Relaxed structures: Ti3HfCN3

In Ti3HfCN3, one Hf atom in 4 was replaced by Zr or Sn. All runs used one cell of 32 atoms, in which the atoms and the lattice relaxed.

Ti3HfCN3 (Pm-3m), relaxed in HSE06:
{"group": "Pm-3m", "cell": {"a": 4.324}, "sites": [["C", "1b", 0.5, 0.5, 0.5], ["Hf", "1a", 0, 0, 0], ["N", "3d", 0, 0, 0.5], ["Ti", "3c", 0, 0.5, 0.5]]}

Ti3HfCN3 (Pm-3m), relaxed in HSE12s:
{"group": "Pm-3m", "cell": {"a": 4.315}, "sites": [["C", "1b", 0.5, 0.5, 0.5], ["Hf", "1a", 0, 0, 0], ["N", "3d", 0, 0, 0.5], ["Ti", "3c", 0, 0.5, 0.5]]}

Zr substituting for Hf in Ti3HfCN3 (Pm-3m), 1 in 4, relaxed in r2SCAN:
{"group": "Im-3m", "cell": {"a": 8.697}, "sites": [["C", "8c", 0.25, 0.25, 0.25], ["Hf", "6b", 0, 0, 0.5], ["N", "12d", 0, 0.25, 0.5], ["N", "12e", 0, 0, 0.2521], ["Ti", "24h", 0, 0.2497, 0.2497], ["Zr", "2a", 0, 0, 0]]}

Zr substituting for Hf in Ti3HfCN3 (Pm-3m), 1 in 4, relaxed in PBEsol:
{"group": "Im-3m", "cell": {"a": 8.639}, "sites": [["C", "8c", 0.25, 0.25, 0.25], ["Hf", "6b", 0, 0, 0.5], ["N", "12d", 0, 0.25, 0.5], ["N", "12e", 0, 0, 0.2518], ["Ti", "24h", 0, 0.2497, 0.2497], ["Zr", "2a", 0, 0, 0]]}

Zr substituting for Hf in Ti3HfCN3 (Pm-3m), 1 in 4, relaxed in r2SCAN+SOC:
{"group": "Im-3m", "cell": {"a": 8.695}, "sites": [["C", "8c", 0.25, 0.25, 0.25], ["Hf", "6b", 0, 0, 0.5], ["N", "12d", 0, 0.25, 0.5], ["N", "12e", 0, 0, 0.2522], ["Ti", "24h", 0, 0.2497, 0.2497], ["Zr", "2a", 0, 0, 0]]}

Zr substituting for Hf in Ti3HfCN3 (Pm-3m), 1 in 4, relaxed in HSE06:
{"group": "Im-3m", "cell": {"a": 8.655}, "sites": [["C", "8c", 0.25, 0.25, 0.25], ["Hf", "6b", 0, 0, 0.5], ["N", "12d", 0, 0.25, 0.5], ["N", "12e", 0, 0, 0.2517], ["Ti", "24h", 0, 0.2496, 0.2496], ["Zr", "2a", 0, 0, 0]]}

Zr substituting for Hf in Ti3HfCN3 (Pm-3m), 1 in 4, relaxed in HSE12s:
{"group": "Im-3m", "cell": {"a": 8.635}, "sites": [["C", "8c", 0.25, 0.25, 0.25], ["Hf", "6b", 0, 0, 0.5], ["N", "12d", 0, 0.25, 0.5], ["N", "12e", 0, 0, 0.2516], ["Ti", "24h", 0, 0.2496, 0.2496], ["Zr", "2a", 0, 0, 0]]}

Sn substituting for Hf in Ti3HfCN3 (Pm-3m), 1 in 4, relaxed in r2SCAN:
{"group": "Im-3m", "cell": {"a": 8.694}, "sites": [["C", "8c", 0.25, 0.25, 0.25], ["Hf", "6b", 0, 0, 0.5], ["N", "12d", 0, 0.25, 0.5], ["N", "12e", 0, 0, 0.2476], ["Sn", "2a", 0, 0, 0], ["Ti", "24h", 0, 0.2532, 0.2532]]}

Sn substituting for Hf in Ti3HfCN3 (Pm-3m), 1 in 4, relaxed in PBEsol:
{"group": "Im-3m", "cell": {"a": 8.641}, "sites": [["C", "8c", 0.25, 0.25, 0.25], ["Hf", "6b", 0, 0, 0.5], ["N", "12d", 0, 0.25, 0.5], ["N", "12e", 0, 0, 0.2481], ["Sn", "2a", 0, 0, 0], ["Ti", "24h", 0, 0.2534, 0.2534]]}

Sn substituting for Hf in Ti3HfCN3 (Pm-3m), 1 in 4, relaxed in r2SCAN+SOC:
{"group": "Im-3m", "cell": {"a": 8.693}, "sites": [["C", "8c", 0.25, 0.25, 0.25], ["Hf", "6b", 0, 0, 0.5], ["N", "12d", 0, 0.25, 0.5], ["N", "12e", 0, 0, 0.2476], ["Sn", "2a", 0, 0, 0], ["Ti", "24h", 0, 0.2533, 0.2533]]}

Sn substituting for Hf in Ti3HfCN3 (Pm-3m), 1 in 4, relaxed in HSE06:
{"group": "Im-3m", "cell": {"a": 8.652}, "sites": [["C", "8c", 0.25, 0.25, 0.25], ["Hf", "6b", 0, 0, 0.5], ["N", "12d", 0, 0.25, 0.5], ["N", "12e", 0, 0, 0.247], ["Sn", "2a", 0, 0, 0], ["Ti", "24h", 0, 0.2533, 0.2533]]}

Sn substituting for Hf in Ti3HfCN3 (Pm-3m), 1 in 4, relaxed in HSE12s:
{"group": "Im-3m", "cell": {"a": 8.63}, "sites": [["C", "8c", 0.25, 0.25, 0.25], ["Hf", "6b", 0, 0, 0.5], ["N", "12d", 0, 0.25, 0.5], ["N", "12e", 0, 0, 0.2466], ["Sn", "2a", 0, 0, 0], ["Ti", "24h", 0, 0.2531, 0.2531]]}
